Relaxed point defects in LuTaO4 (P2/c)

Each is one defect in a periodic cell, named by the atoms that it adds and removes. Nearby atoms may have rearranged, and its site needn't be the most stable one. Unless it was free, the lattice is the bulk crystal's, which may come from another functional.

One interstitial Ta atom (Lu16O64Ta17, charge +2, atomic moments summing to 0.8 μB), loosely relaxed in r2SCAN:
97
Lattice="0 10.8571 0 -10.109 5.4286 0.0356 -1.064 5.4286 10.4088" pbc="T T T"
O -3.745 7.868 0.036
O -6.416 8.506 0.04
O -1.326 8.567 0.023
O -6.384 13.941 0.044
O -3.719 2.362 0.057
O -3.841 5.019 0.449
O -8.897 5.036 0.511
O -8.882 10.465 0.524
O -3.845 10.48 0.542
Lu -0.135 6.716 1.249
Ta -2.68 3.822 1.288
Lu -10.226 6.702 1.316
Lu -5.189 6.731 1.277
Ta -7.702 9.252 1.322
Ta -2.671 9.263 1.338
Lu -5.196 12.138 1.348
Ta -7.72 14.673 1.301
O -1.478 5.018 2.074
O -6.564 5.06 2.095
O -6.528 10.46 2.132
O -1.544 10.492 2.238
O -1.575 2.36 2.561
O -6.64 7.829 2.64
O -1.602 7.795 2.564
O -9.016 8.511 2.586
O -3.947 8.557 2.646
O -6.664 13.293 2.647
O -9.042 13.957 2.59
O -3.95 13.978 2.681
O -4.123 5.879 3.044
O -9.202 11.331 3.077
O -9.194 16.748 3.124
O -4.158 11.364 3.188
Ta -2.893 7.041 3.846
Ta -2.865 12.556 3.827
Lu -5.53 15.103 3.842
Ta -7.974 7.094 3.886
Lu -10.499 9.639 3.892
Lu -5.486 9.587 3.895
Ta -8.019 12.526 3.871
Lu -10.492 15.02 3.927
O -1.716 5.881 4.703
O -6.896 11.244 4.674
O -6.833 16.716 4.722
O -1.845 11.417 4.979
O -2.033 14.095 5.012
O -9.313 7.847 5.146
O -1.859 8.471 5.148
O -4.23 7.654 5.198
O -6.93 8.464 5.248
O -9.281 13.235 5.19
O -6.894 13.875 5.265
O -4.109 12.92 5.499
O -9.435 10.425 5.709
O -9.399 15.842 5.687
O -4.449 15.78 5.654
O -4.536 10.246 5.777
Lu -5.76 6.645 6.528
Ta -3.218 8.899 6.494
Ta -8.255 9.21 6.5
Lu -10.734 12.102 6.528
Lu -6.05 12.074 6.461
Ta -8.235 14.639 6.537
Ta -3.168 14.733 6.483
Lu -10.476 17.562 6.575
Ta -3.228 11.552 6.782
O -1.94 4.978 7.316
O -1.895 10.219 7.325
O -7.051 15.831 7.343
O -7.126 10.415 7.376
O -2.026 13.121 7.638
O -2.184 7.651 7.802
O -7.202 7.778 7.836
O -9.568 13.905 7.79
O -9.543 19.33 7.791
O -4.544 8.429 7.865
O -7.201 13.245 7.873
O -4.342 14.059 7.914
O -4.666 11.357 8.201
O -9.691 11.296 8.33
O -4.659 16.707 8.31
O -9.616 16.684 8.36
Lu -5.994 9.602 9.122
Ta -8.528 12.512 9.148
Lu -10.996 20.487 9.147
Ta -3.496 7.036 9.163
Ta -3.396 12.638 9.172
Lu -10.993 15.004 9.207
Lu -5.955 15.03 9.161
Ta -8.463 17.933 9.164
O -7.322 11.312 9.925
O -2.228 11.334 9.853
O -7.287 16.734 9.966
O -2.272 16.712 9.953
O -2.439 8.53 10.396
O -9.854 13.262 10.401
O -9.821 18.698 10.392

Ta in place of one Lu atom (Lu15O64Ta17, atomic moments summing to 1.6 μB), loosely relaxed in r2SCAN:
96
Lattice="0 10.8571 0 -10.109 5.4286 0.0356 -1.064 5.4286 10.4088" pbc="T T T"
O -1.272 2.98 0.04
O -8.766 13.213 0.035
O -6.407 13.925 0.028
O -8.762 7.681 0.187
O -3.831 4.97 0.514
O -8.929 10.391 0.518
O -3.843 10.424 0.489
O -8.994 15.844 0.572
Ta -0.268 1.141 1.191
Ta -2.623 3.762 1.292
Lu -5.183 6.676 1.325
Lu -0.154 6.682 1.283
Ta -2.684 9.186 1.286
Lu -5.191 12.115 1.31
Ta -7.722 14.662 1.323
Ta -7.723 9.228 1.358
O -1.435 10.43 1.995
O -6.527 5.001 2.121
O -1.454 4.97 2.118
O -6.5 10.431 2.113
O -1.554 2.289 2.55
O -6.645 7.773 2.623
O -1.601 7.816 2.615
O -3.98 8.494 2.612
O -6.651 13.242 2.635
O -3.911 13.949 2.621
O -8.993 14.007 2.675
O -8.876 8.713 2.833
O -9.267 16.883 3
O -4.117 5.877 3.119
O -4.104 11.307 3.102
O -9.205 11.389 3.127
Ta -8.002 7.095 3.906
Ta -2.924 7.085 3.911
Lu -5.464 9.604 3.915
Lu -0.426 9.632 3.874
Ta -7.975 12.531 3.94
Ta -2.905 12.51 3.889
Lu -5.458 15.03 3.911
Lu -10.497 9.648 3.969
O -6.819 5.863 4.702
O -1.725 5.9 4.724
O -6.793 11.303 4.718
O -1.719 11.3 4.688
O -4.231 7.77 5.22
O -6.916 8.488 5.239
O -1.885 8.528 5.199
O -4.234 13.202 5.196
O -1.877 13.928 5.185
O -9.277 7.758 5.268
O -9.281 13.197 5.271
O -6.925 13.93 5.258
O -4.398 10.401 5.715
O -9.438 15.824 5.697
O -4.396 15.831 5.706
O -9.432 10.409 5.754
Lu -5.738 6.669 6.501
Ta -8.231 9.196 6.534
Ta -3.198 9.206 6.511
Lu -5.732 12.112 6.522
Ta -8.264 14.623 6.547
Ta -3.202 14.624 6.493
Lu -10.766 17.527 6.535
Lu -10.767 12.105 6.569
O -1.994 4.957 7.29
O -7.039 10.398 7.332
O -2.004 10.415 7.307
O -7.064 15.835 7.324
O -7.195 7.772 7.839
O -2.144 7.79 7.818
O -4.498 8.486 7.823
O -2.148 13.193 7.806
O -4.509 13.916 7.801
O -9.548 19.35 7.838
O -7.216 13.199 7.854
O -9.567 13.934 7.882
O -4.663 11.296 8.317
O -9.709 16.726 8.332
O -4.655 16.71 8.301
O -9.718 11.301 8.372
Ta -3.474 7.055 9.107
Lu -5.982 9.594 9.132
Lu -0.955 9.602 9.096
Ta -3.461 12.491 9.102
Lu -6.005 15.018 9.115
Ta -8.513 17.929 9.138
Lu -11.035 20.422 9.124
Ta -8.531 12.503 9.19
O -2.201 5.838 9.836
O -7.328 11.283 9.949
O -2.298 11.26 9.92
O -7.314 16.728 9.929
O -4.765 7.796 10.409
O -4.783 13.225 10.399
O -7.494 13.936 10.428
O -2.41 13.887 10.409

Ta in place of one Lu atom (Lu15O64Ta17, charge -2), loosely relaxed in r2SCAN:
96
Lattice="0 10.8571 0 -10.109 5.4286 0.0356 -1.064 5.4286 10.4088" pbc="T T T"
O -8.813 13.225 0.057
O -8.852 7.685 0.178
O -8.918 10.401 0.548
O -3.835 10.466 0.538
O -3.797 4.981 0.643
O -8.96 15.895 0.576
Ta -0.393 1.265 1.185
Ta -2.433 3.524 1.188
Lu -5.091 6.586 1.349
Ta -2.686 9.21 1.309
Ta -7.74 14.677 1.299
Ta -7.718 9.213 1.355
Lu -10.23 12.083 1.385
Lu -5.147 12.108 1.373
O -1.363 4.909 2.026
O -1.494 10.514 2.025
O -6.515 4.965 2.136
O -6.49 10.391 2.139
O -6.667 7.715 2.562
O -1.589 7.855 2.605
O -3.987 8.436 2.595
O -6.661 13.221 2.598
O -3.876 13.813 2.593
O -1.43 2.365 2.715
O -9.002 13.995 2.679
O -8.899 8.664 2.795
O -9.322 16.897 3.003
O -4.1 5.837 3.198
O -4.084 11.229 3.153
O -9.169 11.358 3.171
Lu -0.4 4.179 3.9
Ta -7.996 7.078 3.896
Ta -2.906 7.084 3.914
Lu -5.441 9.569 3.937
Lu -0.417 9.663 3.873
Ta -7.954 12.539 3.948
Ta -2.924 12.512 3.908
Lu -5.424 15.004 3.896
O -6.806 5.863 4.701
O -1.697 5.896 4.709
O -6.763 11.315 4.721
O -1.704 11.309 4.695
O -4.234 7.756 5.188
O -6.954 8.512 5.164
O -1.892 8.523 5.182
O -4.233 13.169 5.228
O -6.929 13.944 5.226
O -1.899 13.943 5.201
O -9.284 7.729 5.262
O -9.273 13.179 5.282
O -4.394 10.363 5.742
O -9.426 15.808 5.705
O -4.395 15.804 5.721
O -9.426 10.379 5.764
Ta -3.197 9.145 6.549
Ta -8.218 9.164 6.54
Lu -5.72 12.059 6.546
Ta -3.19 14.621 6.528
Lu -10.762 17.514 6.549
Lu -5.672 6.635 6.575
Lu -10.76 12.084 6.577
Ta -8.261 14.597 6.562
O -1.97 4.942 7.31
O -1.981 10.384 7.275
O -7.03 15.764 7.348
O -6.989 10.305 7.356
O -7.317 7.612 7.704
O -4.607 8.379 7.706
O -2.161 7.725 7.779
O -7.268 13.11 7.785
O -2.174 13.188 7.771
O -4.531 13.927 7.817
O -9.582 19.359 7.846
O -9.583 13.941 7.894
O -4.605 11.312 8.312
O -9.69 11.291 8.365
O -9.73 16.722 8.355
O -4.616 16.711 8.395
Lu -1.016 9.622 9.141
Ta -3.461 12.549 9.123
Ta -8.532 17.944 9.14
Lu -10.997 20.458 9.143
Ta -8.535 12.512 9.198
Lu -5.955 15.08 9.156
Ta -3.46 7.169 9.258
Lu -5.79 9.628 9.251
O -3.106 9.158 9.642
O -2.032 5.962 9.861
O -7.274 11.357 9.948
O -2.153 11.489 9.897
O -7.316 16.789 9.969
O -7.57 14.014 10.341
O -2.482 14.069 10.347
O -7.588 19.49 10.297
O -5.025 7.82 10.357
O -4.814 13.278 10.407

Ta in place of one Lu atom (Lu15O64Ta17, charge -4), loosely relaxed in r2SCAN:
96
Lattice="0 10.8571 0 -10.109 5.4286 0.0356 -1.064 5.4286 10.4088" pbc="T T T"
O -1.379 8.489 0.026
O -8.983 7.739 0.147
O -8.802 13.165 0.077
O -8.868 4.964 0.45
O -3.787 4.992 0.524
O -3.867 10.452 0.505
O -8.908 10.418 0.574
Ta -0.8 1.542 0.902
Lu -5.081 6.54 1.329
Lu -0.191 6.638 1.332
Ta -2.669 9.25 1.288
Ta -7.754 14.671 1.339
Ta -2.574 3.438 1.394
Ta -7.707 9.218 1.394
Lu -5.1 12.144 1.378
O -1.489 10.59 1.967
O -1.423 4.902 2.083
O -6.474 10.396 2.122
O -6.497 4.944 2.155
O -6.639 7.699 2.53
O -1.579 7.889 2.619
O -3.95 8.507 2.598
O -6.698 13.16 2.603
O -9.026 13.98 2.687
O -4.086 14.047 2.72
O -1.161 2.369 2.791
O -8.799 8.722 2.901
O -9.201 11.363 3.147
O -9.108 16.72 3.149
O -4.12 5.912 3.199
O -4.153 11.249 3.158
Ta -2.878 12.578 3.679
Lu -0.437 9.738 3.835
Lu -0.41 4.19 3.893
Ta -7.967 7.072 3.906
Ta -2.896 7.125 3.914
Lu -5.424 9.606 3.943
Ta -7.979 12.518 3.937
Lu -5.466 15.061 3.999
O -1.714 5.9 4.688
O -6.791 11.297 4.725
O -1.75 11.274 4.673
O -6.744 5.909 4.768
O -4.228 7.789 5.203
O -6.889 8.521 5.231
O -1.868 8.517 5.184
O -4.221 13.201 5.215
O -6.945 13.927 5.246
O -1.871 13.913 5.176
O -9.22 7.678 5.329
O -9.269 13.138 5.309
O -9.492 15.761 5.747
O -9.427 10.363 5.752
O -4.416 10.373 5.761
O -4.366 15.848 5.76
Lu -0.726 12.078 6.415
Lu -0.69 6.623 6.512
Ta -8.209 9.176 6.542
Ta -3.187 9.168 6.534
Lu -5.713 12.096 6.514
Ta -3.214 14.553 6.482
Lu -5.685 6.685 6.571
Ta -8.29 14.575 6.56
O -1.94 4.861 7.238
O -7.025 10.372 7.35
O -1.986 10.375 7.317
O -7.082 15.78 7.331
O -2.244 7.64 7.678
O -7.225 7.714 7.803
O -4.547 8.504 7.795
O -7.306 13.114 7.82
O -2.189 13.158 7.803
O -4.554 13.898 7.814
O -9.609 13.933 7.9
O -9.527 19.401 7.884
O -4.644 11.298 8.299
O -9.7 16.789 8.298
O -9.758 11.309 8.354
O -4.74 16.704 8.36
Ta -3.5 12.499 9.136
Lu -10.978 15.15 9.144
Lu -6 15.063 9.128
Lu -11.033 20.403 9.142
Ta -3.49 7.107 9.186
Lu -5.905 9.627 9.226
Ta -8.611 12.504 9.219
Ta -8.513 17.967 9.161
O -2.265 16.548 9.79
O -2.209 11.385 9.881
O -7.334 11.356 9.956
O -7.317 16.777 9.967
O -2.465 8.722 10.068
O -4.958 7.892 10.334
O -7.633 14.009 10.333
O -4.834 13.284 10.397
O -7.56 19.447 10.373

Ta in place of one Lu atom (Lu15O64Ta17, charge -3, atomic moments summing to 0.8 μB), loosely relaxed in r2SCAN:
96
Lattice="0 10.8571 0 -10.109 5.4286 0.0356 -1.064 5.4286 10.4088" pbc="T T T"
O -8.804 13.219 0.066
O -8.836 7.691 0.175
O -8.921 10.4 0.547
O -3.887 10.473 0.544
O -3.803 4.982 0.636
O -8.951 15.888 0.57
Ta -0.39 1.281 1.195
Ta -2.429 3.517 1.181
Lu -0.14 6.661 1.343
Ta -2.684 9.231 1.322
Ta -7.738 14.679 1.303
Lu -5.072 6.587 1.355
Ta -7.717 9.217 1.351
Lu -5.145 12.104 1.369
O -1.362 4.909 2.029
O -1.452 10.557 1.994
O -6.509 4.962 2.136
O -6.488 10.39 2.141
O -6.665 7.714 2.558
O -1.584 7.818 2.608
O -4.004 8.411 2.615
O -6.66 13.218 2.601
O -3.875 13.807 2.598
O -1.426 2.364 2.721
O -9 13.999 2.683
O -8.882 8.678 2.811
O -9.286 16.888 3.023
O -4.107 5.822 3.207
O -4.087 11.228 3.157
O -9.172 11.364 3.167
Lu -0.447 9.674 3.838
Lu -0.407 4.185 3.895
Ta -7.984 7.081 3.898
Ta -2.905 7.083 3.906
Lu -5.43 9.558 3.931
Ta -7.955 12.539 3.947
Ta -2.928 12.515 3.902
Lu -5.416 15.003 3.896
O -6.795 5.866 4.705
O -1.692 5.89 4.71
O -6.761 11.317 4.723
O -1.711 11.31 4.696
O -4.238 7.755 5.194
O -6.944 8.513 5.176
O -1.894 8.521 5.177
O -4.236 13.177 5.227
O -6.928 13.945 5.228
O -1.896 13.933 5.205
O -9.278 7.728 5.27
O -9.271 13.174 5.286
O -4.393 10.368 5.738
O -9.441 15.8 5.699
O -4.4 15.8 5.73
O -9.424 10.378 5.762
Ta -3.202 9.144 6.544
Ta -8.218 9.165 6.544
Lu -5.719 12.062 6.55
Ta -3.186 14.62 6.533
Lu -10.767 17.512 6.545
Lu -5.674 6.637 6.574
Lu -10.763 12.083 6.572
Ta -8.267 14.603 6.559
O -1.959 4.942 7.299
O -1.98 10.38 7.273
O -7.039 15.77 7.35
O -6.992 10.314 7.358
O -7.309 7.63 7.718
O -4.616 8.391 7.694
O -2.162 7.723 7.767
O -7.266 13.118 7.782
O -2.175 13.192 7.773
O -4.532 13.924 7.818
O -9.585 19.363 7.847
O -9.586 13.945 7.893
O -4.608 11.318 8.312
O -9.688 11.294 8.362
O -9.736 16.726 8.354
O -4.62 16.71 8.382
Lu -1.026 9.613 9.144
Ta -3.461 12.552 9.141
Ta -8.537 17.947 9.143
Ta -3.461 7.165 9.248
Lu -5.785 9.631 9.25
Ta -8.533 12.515 9.199
Lu -5.946 15.081 9.167
Lu -11.014 20.46 9.154
O -3.125 9.149 9.623
O -2.042 5.961 9.848
O -2.152 11.471 9.891
O -7.273 11.362 9.951
O -7.332 16.789 9.97
O -5.029 7.809 10.349
O -7.568 14.02 10.336
O -7.586 19.493 10.297
O -4.82 13.26 10.402
O -2.45 14.037 10.361

Ta in place of one Lu atom (Lu15O64Ta17, charge -1, atomic moments summing to 0.7 μB), loosely relaxed in r2SCAN:
96
Lattice="0 10.8571 0 -10.109 5.4286 0.0356 -1.064 5.4286 10.4088" pbc="T T T"
O -3.747 7.822 0.019
O -8.805 13.233 0.04
O -8.896 7.687 0.174
O -8.909 10.41 0.519
O -3.846 10.449 0.548
O -3.837 4.929 0.641
O -8.98 15.878 0.59
Ta -0.325 1.146 1.215
Ta -2.499 3.56 1.214
Ta -2.698 9.189 1.305
Ta -7.742 14.664 1.319
Lu -5.119 6.586 1.355
Ta -7.729 9.224 1.36
Lu -10.219 12.092 1.368
Lu -5.163 12.112 1.366
O -1.339 4.86 1.99
O -1.466 10.46 2.029
O -6.502 10.397 2.144
O -6.534 4.97 2.15
O -1.479 2.316 2.647
O -6.67 7.72 2.568
O -1.615 7.807 2.58
O -3.996 8.448 2.606
O -6.681 13.219 2.601
O -3.91 13.831 2.609
O -9.023 13.977 2.669
O -8.914 8.652 2.782
O -9.309 16.885 3.01
O -4.087 11.245 3.145
O -4.101 5.838 3.182
O -9.172 11.345 3.158
Ta -7.983 7.082 3.905
Ta -2.917 7.082 3.918
Lu -10.498 9.604 3.944
Lu -5.444 9.584 3.942
Lu -0.406 9.637 3.904
Ta -2.931 12.51 3.916
Lu -5.433 15.013 3.915
Ta -7.967 12.529 3.952
O -6.804 5.872 4.719
O -1.699 5.888 4.69
O -6.769 11.318 4.732
O -1.701 11.311 4.681
O -9.287 7.754 5.249
O -4.239 7.766 5.202
O -6.952 8.513 5.168
O -1.894 8.52 5.174
O -4.24 13.18 5.231
O -6.932 13.943 5.233
O -1.9 13.941 5.187
O -9.289 13.202 5.265
O -4.394 10.379 5.742
O -9.417 15.826 5.706
O -4.393 15.819 5.724
O -9.42 10.399 5.753
Ta -8.217 9.183 6.534
Ta -3.201 9.156 6.542
Ta -3.191 14.626 6.522
Lu -10.761 17.535 6.527
Lu -5.661 6.648 6.591
Lu -10.765 12.087 6.563
Lu -5.72 12.069 6.56
Ta -8.248 14.613 6.558
O -1.967 4.948 7.294
O -1.985 10.406 7.253
O -6.998 10.333 7.354
O -7.029 15.788 7.351
O -7.27 7.672 7.748
O -4.578 8.415 7.745
O -2.156 7.732 7.766
O -7.264 13.127 7.803
O -2.165 13.202 7.767
O -4.528 13.931 7.821
O -9.564 19.367 7.833
O -9.572 13.95 7.887
O -4.618 11.302 8.344
O -9.709 16.748 8.321
O -9.7 11.298 8.363
O -4.606 16.725 8.404
Lu -0.967 9.684 9.073
Ta -3.459 12.555 9.114
Ta -8.517 17.952 9.137
Lu -11.001 20.442 9.125
Lu -5.853 9.606 9.224
Ta -8.546 12.517 9.196
Lu -5.963 15.081 9.153
Ta -3.42 7.161 9.254
O -2.951 9.116 9.733
O -2.038 5.928 9.857
O -2.151 11.498 9.885
O -7.308 11.346 9.957
O -7.316 16.781 9.964
O -2.489 14.061 10.342
O -7.563 19.46 10.344
O -4.971 7.804 10.368
O -7.589 14.006 10.351

Ta in place of one O atom (Lu16O63Ta17, atomic moments summing to 0.8 μB), loosely relaxed in r2SCAN:
96
Lattice="0 10.8571 0 -10.109 5.4286 0.0356 -1.064 5.4286 10.4088" pbc="T T T"
O -3.731 7.767 0.018
O -1.38 8.501 0.009
O -8.804 13.21 0.04
O -8.958 5.012 0.46
O -3.864 4.977 0.507
O -8.917 10.434 0.493
O -3.905 10.41 0.476
Ta -2.653 3.775 1.285
Lu -5.209 6.664 1.327
Lu -0.169 6.668 1.301
Ta -7.703 9.232 1.271
Ta -2.721 9.22 1.277
Lu -5.234 12.138 1.284
Ta -7.814 14.647 1.292
Lu -10.194 6.667 1.36
O -1.479 4.981 2.105
O -6.527 10.419 2.102
O -1.527 10.445 2.075
O -6.475 4.897 2.256
O -9.083 8.485 2.532
O -6.825 13.1 2.496
O -1.625 2.349 2.611
O -1.646 7.795 2.629
O -6.642 7.857 2.562
O -3.973 8.528 2.625
O -3.984 13.908 2.577
O -9.151 14.002 2.72
O -4.073 5.879 3.076
O -9.201 11.275 3.103
O -4.154 11.318 3.094
Ta -8.036 15.625 3.844
Lu -0.41 4.182 3.909
Ta -2.938 7.08 3.937
Ta -8.012 7.313 3.887
Lu -5.469 9.623 3.914
Lu -0.698 9.571 3.879
Ta -7.997 12.466 3.91
Ta -2.955 12.511 3.886
Lu -5.23 15.057 3.969
O -1.729 5.876 4.706
O -6.671 6.043 4.726
O -6.776 11.313 4.739
O -1.808 11.296 4.731
O -6.877 14.011 5.105
O -4.255 7.827 5.202
O -9.35 7.861 5.223
O -4.248 13.253 5.193
O -1.894 13.934 5.21
O -1.896 8.447 5.296
O -6.903 8.587 5.324
O -9.231 13.145 5.287
O -9.465 15.831 5.562
O -9.454 10.438 5.726
O -4.391 10.439 5.712
O -4.305 5.052 5.751
Lu -0.667 6.707 6.515
Lu -5.725 6.752 6.547
Ta -3.232 9.223 6.546
Lu -5.712 12.113 6.523
Lu -0.665 12.117 6.477
Ta -8.225 14.624 6.497
Ta -3.166 14.643 6.537
Ta -8.261 9.262 6.559
O -1.987 4.994 7.328
O -2.008 10.42 7.307
O -7.052 15.871 7.267
O -7.089 10.476 7.377
O -2.174 7.792 7.833
O -4.538 8.521 7.824
O -7.208 13.232 7.787
O -2.149 13.209 7.817
O -9.599 13.932 7.805
O -4.509 13.932 7.807
O -9.576 19.374 7.844
O -7.217 7.819 7.854
O -9.712 11.296 8.318
O -4.661 11.304 8.312
O -9.699 16.74 8.281
O -4.663 16.741 8.319
Ta -3.459 7.068 9.133
Lu -6.023 9.61 9.141
Lu -0.928 9.601 9.085
Ta -8.533 12.514 9.1
Ta -3.473 12.503 9.12
Lu -0.96 15.026 9.101
Lu -6.016 15.057 9.068
Ta -8.535 17.959 9.134
O -2.282 5.871 9.935
O -2.283 11.3 9.913
O -7.34 16.739 9.901
O -7.357 11.324 9.973
O -4.772 7.782 10.418
O -2.411 8.513 10.408
O -9.838 13.215 10.393
O -7.492 13.975 10.361
O -7.471 19.371 10.421

O in place of one Lu atom (Lu15O65Ta16, atomic moments summing to 0.9 μB), loosely relaxed in r2SCAN:
96
Lattice="0 10.8571 0 -10.109 5.4286 0.0356 -1.064 5.4286 10.4088" pbc="T T T"
O -3.68 7.727 0.03
O -6.317 8.454 0.092
O -6.414 13.9 0.056
O -8.789 4.954 0.385
O -3.858 4.974 0.543
O -3.828 10.39 0.508
O -8.897 10.446 0.593
O -0.899 11.492 0.986
Ta -2.816 9.021 1.212
Ta -2.622 3.788 1.343
Ta -7.732 14.669 1.324
Lu -5.244 6.626 1.35
Ta -7.732 9.164 1.353
Lu -10.202 12.137 1.355
Lu -5.202 12.111 1.369
O -1.363 10.515 1.83
O -6.485 4.946 2.148
O -1.492 5.083 2.11
O -6.497 10.39 2.126
O -6.672 7.729 2.625
O -1.635 7.982 2.631
O -4.056 8.424 2.571
O -9.05 13.908 2.582
O -4.026 13.889 2.579
O -1.64 2.532 2.709
O -6.672 13.186 2.674
O -8.895 8.633 2.807
O -4.087 5.855 3.149
O -4.014 11.255 3.085
O -9.105 16.62 3.127
O -9.215 11.337 3.167
Lu -0.406 4.168 3.892
Ta -8.042 7.023 3.881
Ta -2.917 7.081 3.928
Lu -5.482 9.586 3.92
Ta -7.972 12.483 3.941
Ta -2.91 12.555 3.913
Lu -5.453 15.02 3.944
Lu -10.421 15.062 3.952
O -1.68 11.314 4.638
O -6.769 5.867 4.729
O -1.725 5.903 4.744
O -6.789 11.272 4.749
O -4.202 7.769 5.225
O -1.852 8.547 5.212
O -4.232 13.217 5.225
O -9.296 13.253 5.203
O -9.268 7.749 5.255
O -6.878 8.482 5.279
O -6.916 13.892 5.278
O -1.86 13.937 5.292
O -9.432 10.399 5.741
O -4.368 10.403 5.71
O -4.37 15.841 5.743
O -9.433 15.835 5.757
Lu -5.754 6.678 6.478
Ta -8.212 9.201 6.514
Ta -3.133 9.241 6.496
Lu -5.723 12.106 6.532
Ta -8.236 14.628 6.544
Lu -10.738 17.533 6.528
Lu -10.739 12.116 6.56
Ta -3.178 14.663 6.561
O -7.045 10.417 7.344
O -1.974 10.425 7.332
O -7.045 15.848 7.339
O -2.014 4.997 7.437
O -2.153 7.776 7.797
O -4.501 8.536 7.84
O -2.108 13.183 7.816
O -9.572 13.891 7.787
O -9.529 19.318 7.81
O -7.167 7.791 7.866
O -7.193 13.238 7.884
O -4.476 13.935 7.856
O -9.701 11.297 8.325
O -4.631 11.296 8.321
O -9.669 16.699 8.338
O -4.622 16.747 8.35
Ta -3.583 7.261 9.053
Ta -3.384 12.458 9.086
Lu -6.032 15.02 9.111
Ta -8.481 17.905 9.146
Lu -10.927 20.379 9.123
Lu -6.036 9.63 9.177
Ta -8.537 12.509 9.175
Lu -10.975 15.015 9.207
O -7.318 11.292 9.942
O -2.209 11.3 9.921
O -7.288 16.71 9.948
O -2.34 16.649 10.094
O -2.541 8.585 10.298
O -4.849 7.79 10.407
O -9.787 13.354 10.374
O -2.406 13.913 10.406
O -9.834 18.617 10.396

One Ta vacancy (Lu16O64Ta15, charge -3, atomic moments summing to 1.6 μB), loosely relaxed in r2SCAN:
95
Lattice="0 10.8571 0 -10.109 5.4286 0.0356 -1.064 5.4286 10.4088" pbc="T T T"
O -3.646 7.777 0.076
O -6.394 13.887 0.097
O -8.886 10.672 0.311
O -8.911 5.026 0.53
O -3.904 5.01 0.505
O -3.843 10.426 0.53
Ta -2.701 3.821 1.297
Lu -0.132 6.722 1.272
Lu -5.311 6.776 1.264
Ta -2.617 9.25 1.323
Lu -5.187 12.155 1.34
Ta -7.714 14.691 1.327
Lu -10.118 6.776 1.39
O -6.521 5.029 2.126
O -1.482 5 2.092
O -1.416 10.44 2.113
O -6.551 10.698 2.364
O -1.673 2.349 2.546
O -1.589 7.798 2.609
O -9.03 13.886 2.558
O -3.998 13.971 2.626
O -9.125 8.31 2.742
O -3.893 8.592 2.665
O -6.644 13.299 2.669
O -6.481 7.769 2.862
O -4.113 5.916 3.082
O -9.219 11.295 3.077
O -4.107 11.323 3.125
O -9.059 16.617 3.121
Ta -2.916 7.083 3.905
Ta -7.983 7.155 3.88
Lu -5.502 9.521 3.903
Lu -10.465 9.577 3.869
Ta -7.961 12.43 3.852
Ta -2.919 12.518 3.905
Lu -10.464 15.022 3.917
Lu -5.499 15.099 3.923
O -1.725 5.889 4.713
O -6.79 11.27 4.747
O -1.706 11.323 4.689
O -6.854 16.662 4.802
O -9.254 13.171 5.141
O -4.229 7.74 5.235
O -1.871 8.524 5.2
O -6.895 13.889 5.211
O -1.869 13.96 5.186
O -9.252 7.727 5.341
O -6.929 8.461 5.327
O -4.208 13.186 5.252
O -9.41 10.388 5.664
O -4.38 10.382 5.708
O -4.391 15.83 5.722
O -9.482 15.777 5.753
Lu -5.773 6.663 6.509
Ta -3.189 9.19 6.514
Lu -5.724 12.076 6.512
Ta -8.195 14.614 6.487
Ta -3.189 14.627 6.514
Ta -8.296 9.187 6.573
Lu -10.715 12.094 6.552
Lu -10.768 17.5 6.551
O -1.991 4.975 7.305
O -7.011 10.349 7.311
O -2.002 10.386 7.32
O -7.081 15.817 7.396
O -7.239 13.157 7.721
O -9.56 13.89 7.736
O -2.152 7.74 7.792
O -4.505 8.528 7.832
O -2.172 13.188 7.778
O -4.511 13.964 7.845
O -7.233 7.744 7.919
O -9.594 19.318 7.852
O -9.639 11.232 8.26
O -4.681 11.328 8.338
O -9.704 16.698 8.326
O -4.657 16.749 8.315
Ta -3.464 7.084 9.121
Lu -6.027 9.598 9.145
Ta -3.466 12.52 9.124
Lu -10.996 20.528 9.141
Ta -8.51 12.584 9.183
Lu -10.988 14.95 9.166
Lu -6.031 15.008 9.194
Ta -8.528 17.864 9.205
O -2.27 5.913 9.945
O -7.437 11.186 9.944
O -2.283 11.32 9.9
O -7.278 16.723 9.985
O -10.01 13.193 10.202
O -7.367 13.735 10.319
O -4.792 7.797 10.417
O -2.485 8.587 10.371
O -2.384 13.968 10.404
O -9.844 18.722 10.394
